Relaxed surfaces of NiB (P42/nmc)

Miller indices refer to the conventional cell with roughly a = 2.9 Å, c = 14.6 Å. A slab's termination, or an adsorbate's site, needn't be the most stable one. Unless it was free, the lattice is the bulk crystal's, which may come from another functional.

A (112) slab (48 B and 48 Ni atoms), relaxed in r2SCAN:
96
Lattice="4.161 0 0 0 15.1941 0 0 0 24.7125" pbc="T T F"
B 0.057 1.121 7.063
B 3.182 4.912 7.054
B 4.104 8.719 7.063
B 0.979 12.51 7.054
Ni 2.078 1.593 7.227
Ni 1.025 5.393 7.239
Ni 2.083 9.19 7.227
Ni 3.136 12.99 7.239
B 2.097 3.626 7.488
B 1.022 7.42 7.537
B 2.064 11.224 7.488
B 3.139 15.017 7.537
Ni 4.155 3.075 7.552
Ni 3.153 6.88 7.558
Ni 0.006 10.672 7.552
Ni 1.008 14.477 7.558
B 2.106 0.49 8.922
B 1.074 4.285 8.925
B 2.055 8.088 8.922
B 3.087 11.882 8.925
Ni 0.01 1.066 9.183
Ni 3.122 4.853 9.172
Ni 4.151 8.663 9.183
Ni 1.039 12.45 9.172
Ni 2.105 2.53 9.577
Ni 1.042 6.332 9.587
Ni 2.056 10.127 9.577
Ni 3.119 13.929 9.587
B 0.015 3.071 9.709
B 3.11 6.873 9.711
B 4.146 10.668 9.709
B 1.051 14.471 9.711
B 3.141 3.747 10.993
B 4.16 7.55 10.989
B 1.02 11.344 10.993
B 0.001 15.147 10.989
Ni 2.084 0.507 11.143
Ni 1.054 4.296 11.134
Ni 2.077 8.104 11.143
Ni 3.107 11.894 11.134
Ni 0.013 1.96 11.567
Ni 3.133 5.763 11.57
Ni 4.148 9.557 11.567
Ni 1.028 13.36 11.57
B 2.089 2.504 11.718
B 1.05 6.307 11.722
B 2.072 10.101 11.718
B 3.111 13.904 11.722
B 1.05 3.19 12.991
B 2.089 6.992 12.994
B 3.111 10.787 12.991
B 2.072 14.589 12.994
Ni 3.133 3.733 13.142
Ni 0.013 7.537 13.145
Ni 1.028 11.33 13.142
Ni 4.148 15.134 13.145
Ni 2.077 1.392 13.569
Ni 1.054 5.2 13.579
Ni 2.084 8.989 13.569
Ni 3.107 12.797 13.579
B 4.16 1.947 13.724
B 3.141 5.75 13.719
B 0.001 9.544 13.724
B 1.02 13.347 13.719
B 3.11 2.623 15.001
B 0.015 6.425 15.003
B 1.051 10.22 15.001
B 4.146 14.022 15.003
Ni 1.042 3.165 15.126
Ni 2.105 6.966 15.136
Ni 3.119 10.762 15.126
Ni 2.056 14.563 15.136
Ni 4.151 0.834 15.53
Ni 3.122 4.643 15.54
Ni 0.01 8.431 15.53
Ni 1.039 12.24 15.54
B 2.055 1.409 15.791
B 1.074 5.212 15.788
B 2.106 9.006 15.791
B 3.087 12.809 15.788
B 1.022 2.076 17.175
Ni 3.153 2.617 17.155
B 2.097 5.87 17.225
Ni 4.155 6.421 17.161
B 3.139 9.673 17.175
Ni 1.008 10.214 17.155
B 2.064 13.467 17.225
Ni 0.006 14.018 17.161
Ni 2.083 0.307 17.485
Ni 1.025 4.103 17.474
Ni 2.078 7.904 17.485
Ni 3.136 11.7 17.474
B 4.104 0.778 17.65
B 0.057 8.375 17.65
B 3.182 4.584 17.659
B 0.979 12.181 17.659

A (110) slab (40 B and 40 Ni atoms), relaxed in r2SCAN:
80
Lattice="4.161 0 0 0 14.6132 0 0 0 24.3826" pbc="T T F"
B 0.074 2.413 7.111
B 2.155 4.893 7.111
Ni 2.106 2.917 7.156
Ni 0.026 4.389 7.156
B 3.149 1.309 7.933
B 1.068 5.997 7.933
Ni 1.023 0.792 8.065
Ni 3.103 6.515 8.065
Ni 1.061 8.026 8.111
B 3.076 8.542 8.057
B 0.996 13.378 8.057
Ni 3.142 13.894 8.111
B 4.159 9.683 8.795
B 2.078 12.236 8.795
Ni 2.109 10.172 8.977
Ni 0.028 11.748 8.977
B 2.094 2.305 9.094
B 0.014 5.002 9.094
Ni 4.156 2.904 9.219
Ni 2.075 4.403 9.219
B 1.012 8.654 10.008
B 3.093 13.266 10.008
Ni 3.122 8.031 10.132
Ni 1.042 13.889 10.132
Ni 3.122 0.792 10.159
B 1.049 1.346 10.172
B 3.129 5.961 10.172
Ni 1.041 6.515 10.159
Ni 4.133 10.193 11.035
Ni 2.052 11.727 11.035
B 2.062 9.637 11.06
B 4.142 12.283 11.06
B 4.156 2.334 11.234
B 2.075 4.973 11.234
Ni 2.068 2.898 11.271
Ni 4.149 4.408 11.271
Ni 1.019 8.077 12.142
B 3.1 8.635 12.137
B 1.02 13.285 12.137
Ni 3.1 13.843 12.142
Ni 1.019 0.771 12.241
B 3.1 1.328 12.245
B 1.02 5.978 12.245
Ni 3.1 6.536 12.241
B 4.156 9.641 13.149
Ni 2.068 10.205 13.112
Ni 4.149 11.715 13.112
B 2.075 12.279 13.149
B 2.062 2.33 13.322
Ni 4.133 2.886 13.348
Ni 2.052 4.42 13.348
B 4.142 4.976 13.322
Ni 3.122 8.099 14.224
B 1.049 8.653 14.211
B 3.129 13.267 14.211
Ni 1.041 13.821 14.224
Ni 3.122 0.724 14.251
Ni 1.042 6.582 14.251
B 1.012 1.347 14.375
B 3.093 5.959 14.375
Ni 4.156 10.21 15.163
Ni 2.075 11.71 15.163
B 2.094 9.611 15.288
B 0.014 12.308 15.288
Ni 2.109 2.865 15.405
Ni 0.028 4.441 15.405
B 4.159 2.377 15.588
B 2.078 4.93 15.588
Ni 1.061 0.72 16.272
B 3.076 1.235 16.325
B 0.996 6.072 16.325
Ni 3.142 6.587 16.272
Ni 1.023 8.098 16.318
Ni 3.103 13.821 16.318
B 3.149 8.616 16.449
B 1.068 13.304 16.449
Ni 2.106 10.224 17.227
Ni 0.026 11.696 17.227
B 0.074 9.72 17.272
B 2.155 12.2 17.272

A (111) slab (40 B and 40 Ni atoms), relaxed in r2SCAN with the first 30 atoms held:
80
Lattice="4.161 0 0 2.0805 14.7606 0 0 0 24.1382" pbc="T T F"
Ni 3.121 5.748 10.16
Ni 1.04 7.253 10.374
B 3.121 7.815 10.454
B 2.081 1.422 10.594
Ni 4.161 1.998 10.676
Ni 2.081 3.477 10.887
B 4.161 4.052 10.969
B 5.201 12.42 11.109
Ni 3.121 12.982 11.19
Ni 5.201 14.486 11.404
B 1.04 0.288 11.484
B 4.161 8.656 11.624
Ni 2.081 9.231 11.706
Ni 4.161 10.71 11.917
B 2.081 11.286 11.999
B 3.121 4.893 12.139
Ni 1.04 5.455 12.219
Ni 3.121 6.96 12.434
B 5.201 7.522 12.514
B 4.161 1.129 12.654
Ni 2.081 1.704 12.736
Ni 4.161 3.183 12.947
B 2.081 3.759 13.029
B 3.121 12.127 13.169
Ni 5.201 12.689 13.249
Ni 3.121 14.193 13.463
B 5.201 14.755 13.544
B 2.081 8.362 13.684
Ni 4.161 8.938 13.766
Ni 2.081 10.417 13.977
B 5.138 13.038 7.072
Ni 3.135 13.552 7.209
Ni 3.096 0.244 7.41
B 1.083 0.771 7.426
B 4.099 9.285 7.569
Ni 2.084 9.776 7.674
B 2.062 11.827 7.675
Ni 4.164 11.284 7.806
B 3.167 5.519 8.069
Ni 1.016 6.016 8.185
B 5.184 8.066 8.216
B 4.161 1.778 8.341
Ni 3.151 7.533 8.303
Ni 2.045 2.246 8.595
B 2.08 4.307 8.687
Ni 4.129 3.788 8.806
B 3.088 12.661 9.016
Ni 5.193 13.24 9.207
Ni 1.021 0 9.434
B 3.135 0.617 9.393
B 2.064 8.903 9.5
Ni 4.162 9.505 9.677
Ni 2.068 11.007 9.877
B 4.151 11.555 9.949
B 1.061 5.144 10.016
B 4.176 11.025 14.128
B 1.024 4.614 14.193
Ni 3.112 5.167 14.25
Ni 1.028 6.683 14.473
B 3.139 7.279 14.635
B 2.061 0.811 14.742
Ni 4.163 1.42 14.717
Ni 2.076 2.926 14.936
B 4.137 3.512 15.128
Ni 3.083 12.381 15.328
B 5.208 11.864 15.414
Ni 5.212 13.946 15.545
Ni 2.064 8.648 15.848
B 3.09 14.418 15.75
B 4.161 8.114 15.97
Ni 4.144 10.164 15.969
B 2.126 10.652 16.072
Ni 1.051 4.881 16.332
B 3.084 4.347 16.411
Ni 3.089 6.394 16.454
B 1.087 6.901 16.578
B 4.09 0.651 16.717
Ni 2.048 1.16 16.746
Ni 4.128 2.628 16.95
B 2.004 3.126 17.066

A (001) slab (8 B and 8 Ni atoms), relaxed in r2SCAN:
16
Lattice="2.9423 0 0 0 2.9423 0 0 0 27.0992" pbc="T T F"
Ni 0 0 7.142
B 1.471 1.471 7.507
B 0 1.471 8.54
Ni 1.471 0 9.162
Ni 0 1.471 10.657
B 1.471 0 11.227
B 1.471 1.471 12.222
Ni 0 0 12.801
Ni 1.471 1.471 14.298
B 0 0 14.877
B 0 1.471 15.872
Ni 1.471 0 16.443
Ni 0 1.471 17.937
B 1.471 0 18.559
B 0 0 19.592
Ni 1.471 1.471 19.957

A (113) slab (48 B and 48 Ni atoms), relaxed in r2SCAN:
96
Lattice="4.161 0 0 2.0805 15.8904 0 0 0 25.5468" pbc="T T F"
B 4.062 8.094 7.076
Ni 2.055 8.574 7.295
Ni 3.095 6.341 7.465
B 0.992 6.839 7.485
B 5.132 11.846 7.548
Ni 4.149 9.97 7.827
B 2.054 10.526 7.822
Ni 3.134 12.294 7.794
B 4.223 15.589 8.016
Ni 4.159 0.141 8.24
Ni 5.169 13.718 8.292
B 3.139 14.252 8.343
B 1.105 3.413 8.44
Ni 2.078 1.567 8.735
Ni 3.114 3.891 8.687
B 4.172 2.107 8.754
B 2.052 7.27 8.884
Ni 1.038 5.356 8.976
Ni 4.182 7.765 9.244
B 3.08 10.989 9.338
B 3.108 5.813 9.404
Ni 5.196 11.512 9.647
Ni 2.065 9.163 9.762
B 2.105 14.747 9.797
B 4.143 9.683 9.958
Ni 4.168 15.284 10.122
Ni 3.118 12.926 10.245
B 3.158 2.605 10.261
B 5.213 13.448 10.43
Ni 1.057 3.161 10.543
Ni 4.189 0.796 10.695
B 4.174 6.347 10.759
B 2.103 1.312 10.896
Ni 2.097 6.905 10.992
Ni 3.137 4.537 11.166
B 1.052 5.064 11.342
B 5.187 10.174 11.311
Ni 3.109 10.702 11.522
Ni 4.166 8.31 11.652
B 4.17 13.961 11.779
B 2.079 8.83 11.85
Ni 2.091 14.487 12.017
Ni 5.194 12.104 12.133
B 1.069 1.822 12.243
B 3.121 12.631 12.348
Ni 3.146 2.341 12.471
Ni 4.179 15.876 12.611
B 2.096 5.578 12.71
B 4.176 0.506 12.837
Ni 4.179 6.099 12.936
Ni 1.066 3.743 13.076
B 3.121 9.343 13.199
B 3.149 4.261 13.303
Ni 5.194 9.871 13.413
Ni 2.091 7.487 13.53
B 2.079 13.145 13.696
B 4.17 8.013 13.768
Ni 4.166 13.665 13.895
Ni 3.109 11.273 14.025
B 3.133 1.02 14.204
B 5.187 11.801 14.236
Ni 1.056 1.547 14.381
Ni 2.097 15.069 14.555
B 4.184 4.772 14.651
B 4.174 15.627 14.788
Ni 2.109 5.288 14.852
Ni 3.137 2.923 15.004
B 5.213 8.526 15.117
B 1.078 3.479 15.285
Ni 3.118 9.049 15.302
Ni 4.168 6.69 15.424
B 4.143 12.291 15.589
B 2.105 7.228 15.749
Ni 2.065 12.811 15.785
Ni 5.196 10.462 15.9
B 1.027 0.271 16.143
B 3.08 10.985 16.209
Ni 4.182 14.21 16.302
Ni 3.119 0.728 16.571
B 2.052 14.704 16.663
B 2.091 3.977 16.793
Ni 4.158 4.517 16.812
Ni 1.033 2.193 16.86
B 3.186 2.671 17.107
B 3.139 7.722 17.204
Ni 2.078 5.943 17.307
Ni 5.169 8.256 17.254
B 4.223 6.385 17.531
B 2.054 11.449 17.725
Ni 4.149 12.005 17.72
Ni 3.134 9.68 17.753
B 5.132 10.129 17.998
B 5.153 15.136 18.062
Ni 3.095 15.633 18.081
Ni 2.055 13.4 18.251
B 4.062 13.88 18.471
